Relaxed point defects in RuZn7Mg24O32 (Pm-3m)

Each is one defect in a periodic cell, named by the atoms that it adds and removes. Nearby atoms may have rearranged, and its site needn't be the most stable one. Unless it was free, the lattice is the bulk crystal's, which may come from another functional.

Ru in place of one O atom (Mg48O63Ru3Zn14, charge -4), loosely relaxed in r2SCAN:
128
Lattice="8.45 8.45 0 8.45 0 -8.45 0 8.45 -8.45" pbc="T T T"
O 8.441 8.443 -14.751
Mg 12.636 10.599 -14.833
Mg 14.767 12.676 -14.772
O 14.801 14.799 -14.796
Mg 16.89 14.803 -14.806
O 10.565 10.436 -14.673
Mg 10.576 12.682 -14.628
O 12.758 12.678 -14.549
Mg 6.342 6.342 -12.684
O 8.448 6.382 -12.724
Mg 10.562 6.37 -12.704
O 6.346 8.451 -12.679
Zn 8.447 8.453 -12.678
O 10.557 8.451 -12.676
Mg 10.562 10.534 -12.658
Mg 6.34 10.56 -12.67
O 14.784 12.676 -12.685
O 8.446 10.523 -12.633
O 12.681 10.533 -12.647
Zn 8.431 12.676 -12.596
O 10.565 12.674 -12.594
Zn 12.692 12.675 -12.613
O 12.683 14.818 -12.649
O 8.382 4.226 -10.844
O 10.564 6.455 -10.688
Mg 4.239 6.343 -10.577
O 6.332 6.333 -10.57
O 4.235 8.413 -10.602
Mg 6.342 8.444 -10.563
O 8.442 8.458 -10.604
Mg 10.559 8.467 -10.586
O 12.682 8.485 -10.593
Mg 14.793 8.459 -10.559
O 6.348 10.556 -10.559
Mg 8.438 10.551 -10.551
O 10.562 10.569 -10.555
Mg 12.688 10.555 -10.575
O 14.782 10.568 -10.57
O 8.448 12.677 -10.573
Mg 10.559 12.675 -10.556
O 12.674 12.674 -10.563
Mg 14.812 12.675 -10.604
O 10.563 14.779 -10.557
Mg 8.502 2.172 -10.52
Mg 8.498 6.281 -10.529
Mg 12.633 6.296 -10.515
Mg 6.349 2.107 -8.452
O 6.231 4.225 -8.451
Ru 10.501 4.186 -8.488
O 4.225 6.326 -8.453
Mg 6.348 6.344 -8.453
Mg 14.787 6.378 -8.452
O 8.375 6.506 -8.451
O 12.767 6.583 -8.45
O 2.148 8.353 -8.452
Zn 4.255 8.361 -8.453
O 6.328 8.409 -8.452
Ru 8.439 8.547 -8.453
O 10.603 8.526 -8.453
Zn 12.69 8.52 -8.453
O 14.75 8.496 -8.452
Mg 6.338 10.522 -8.452
Mg 10.551 10.574 -8.455
O 12.667 10.569 -8.453
O 8.467 10.719 -8.455
O 6.351 12.68 -8.45
Zn 8.423 12.677 -8.457
O 10.593 12.673 -8.455
Zn 12.658 12.67 -8.457
O 8.479 14.63 -8.455
Mg 10.556 14.769 -8.454
Ru 8.433 16.795 -8.453
O 8.373 1.932 -8.449
Zn 8.25 4.253 -8.438
Mg 10.556 6.496 -8.443
Mg 2.123 10.349 -8.437
O 4.315 10.293 -8.448
Zn 4.322 12.668 -8.433
Mg 8.497 2.167 -6.379
O 2.113 6.33 -6.352
Mg 8.494 6.288 -6.371
Mg 12.638 6.302 -6.384
Mg 8.439 10.55 -6.359
O 10.562 10.568 -6.356
Mg 10.559 12.675 -6.359
Mg 6.343 0.01 -6.344
Mg 4.237 2.106 -6.332
O 6.33 2.118 -6.333
O 4.224 4.224 -6.347
Mg 6.354 4.225 -6.3
Mg 4.239 6.343 -6.33
O 6.33 6.334 -6.333
Mg 2.112 8.425 -6.314
O 4.236 8.412 -6.302
Mg 6.342 8.443 -6.34
O 8.44 8.458 -6.301
Mg 10.559 8.469 -6.32
O 12.682 8.486 -6.312
O 6.351 10.554 -6.344
O 8.447 12.678 -6.339
O 10.565 6.458 -6.221
O 8.372 4.226 -6.075
O 4.23 2.084 -4.259
O 2.118 4.225 -4.33
Zn 4.247 4.225 -4.3
O 4.232 6.367 -4.257
O 8.447 10.522 -4.277
Mg 10.561 10.53 -4.254
Zn 8.426 12.675 -4.32
Zn 4.232 0.002 -4.23
O 6.337 4.226 -4.22
Mg 6.34 6.341 -4.219
O 8.446 6.38 -4.185
Mg 10.563 6.366 -4.207
Zn 4.232 8.449 -4.224
O 10.556 8.449 -4.23
O 6.346 8.45 -4.225
Zn 8.448 8.454 -4.228
Mg 6.342 10.56 -4.232
O 4.302 4.229 -2.364
Mg 2.125 4.233 -2.326
O 2.114 1.992 -2.235
O 8.442 8.442 -2.155
Mg 4.18 2.157 -2.062
Mg 6.312 4.226 -2.13
O 6.349 6.347 -2.108
Mg 8.439 6.352 -2.103
Mg 10.562 8.428 -2.14

Ru in place of one O atom (Mg48O63Ru3Zn14, charge -1, atomic moments summing to 1 μB), loosely relaxed in r2SCAN:
128
Lattice="8.45 8.45 0 8.45 0 -8.45 0 8.45 -8.45" pbc="T T T"
Mg 10.607 10.6 -16.881
Mg 8.467 10.561 -14.793
O 12.685 12.706 -14.758
Mg 14.794 12.691 -14.777
Mg 12.68 14.785 -14.788
O 14.79 14.791 -14.787
O 8.431 8.457 -14.738
Mg 10.602 8.484 -14.725
O 10.577 10.629 -14.721
Mg 12.679 10.62 -14.727
O 8.438 6.334 -12.665
O 6.357 8.449 -12.697
Zn 8.441 8.445 -12.681
O 10.547 8.441 -12.663
O 8.444 10.559 -12.675
Mg 10.561 10.568 -12.669
Mg 14.793 10.572 -12.657
O 10.548 12.657 -12.694
Zn 12.672 12.694 -12.655
O 14.791 12.682 -12.667
Zn 16.887 12.681 -12.671
O 12.668 14.776 -12.698
Mg 14.776 14.79 -12.672
Zn 12.696 8.448 -12.609
O 12.685 10.593 -12.641
O 4.22 8.453 -10.718
O 10.532 14.673 -10.672
Mg 8.461 2.124 -10.56
O 8.438 4.237 -10.566
O 6.32 6.344 -10.555
Mg 8.431 6.338 -10.562
O 10.556 6.337 -10.562
Mg 6.305 8.446 -10.582
O 8.435 8.442 -10.604
Mg 10.55 8.437 -10.576
O 12.669 8.442 -10.577
Mg 8.441 10.546 -10.577
O 10.554 10.535 -10.573
Mg 4.211 10.551 -10.557
O 6.34 10.557 -10.563
Mg 12.68 10.561 -10.562
O 14.789 10.564 -10.556
O 8.441 12.647 -10.572
Mg 10.553 12.633 -10.607
O 12.668 12.653 -10.567
Mg 14.775 12.68 -10.559
Mg 8.485 14.805 -10.546
Mg 12.606 14.82 -10.536
Ru 2.371 8.13 -8.702
O 6.346 4.213 -8.452
Zn 8.442 4.225 -8.457
O 10.549 4.234 -8.458
Zn 12.694 4.289 -8.452
O 4.192 6.212 -8.451
Mg 6.298 6.326 -8.454
O 8.432 6.297 -8.457
Mg 10.55 6.325 -8.46
O 12.669 6.322 -8.455
Ru 8.462 8.441 -8.458
O 10.62 8.43 -8.469
Zn 12.681 8.434 -8.462
O 14.677 8.43 -8.462
Mg 10.557 10.51 -8.462
Mg 14.797 10.537 -8.452
Mg 6.384 10.634 -8.454
O 8.446 10.581 -8.454
O 12.675 10.552 -8.456
Zn 8.417 12.638 -8.459
Zn 12.697 12.627 -8.457
O 6.371 12.705 -8.45
Mg 6.36 14.801 -8.453
O 8.429 2.172 -8.449
Ru 0.119 8.493 -8.427
O 6.343 8.455 -8.443
O 4.334 10.771 -8.433
O 10.535 12.509 -8.447
O 8.427 14.691 -8.432
Mg 10.494 14.389 -8.315
Zn 4.468 8.743 -8.188
Mg 8.438 6.326 -6.354
O 10.553 6.329 -6.362
Mg 4.201 6.354 -6.351
Mg 10.554 8.437 -6.379
Mg 14.798 8.447 -6.363
O 10.559 10.541 -6.352
O 6.34 2.106 -6.347
O 4.229 4.196 -6.335
Mg 6.335 4.219 -6.343
O 8.442 4.228 -6.344
Mg 10.561 4.228 -6.336
O 2.106 6.206 -6.25
Mg 0.013 6.344 -6.331
O 6.335 6.338 -6.345
Mg 6.378 8.446 -6.266
O 8.442 8.445 -6.317
O 12.673 8.442 -6.342
O 6.353 10.57 -6.33
Mg 8.445 10.559 -6.338
Mg 12.688 10.552 -6.348
Mg 10.565 12.608 -6.279
O 8.448 12.655 -6.33
O 4.33 8.473 -6.128
O 10.532 8.453 -4.367
O 4.231 2.125 -4.257
O 8.439 6.33 -4.251
Mg 10.552 6.298 -4.262
Zn 8.423 8.444 -4.252
Zn 12.7 8.443 -4.28
Mg 10.566 10.61 -4.28
Mg 6.337 2.109 -4.235
O 2.106 4.221 -4.222
Zn 4.24 4.224 -4.23
O 6.348 4.22 -4.233
Zn 8.445 4.224 -4.229
Mg 2.113 6.314 -4.215
O 4.232 6.315 -4.209
Mg 6.338 6.329 -4.22
O 6.373 8.45 -4.192
O 8.447 10.572 -4.242
Mg 10.517 8.585 -2.467
O 2.112 2.196 -2.23
O 8.424 8.476 -2.197
Mg 2.115 4.232 -2.13
O 4.235 4.241 -2.136
Mg 6.34 4.231 -2.123
Mg 4.234 6.329 -2.12
O 6.347 6.336 -2.114
Mg 6.358 8.446 -2.095
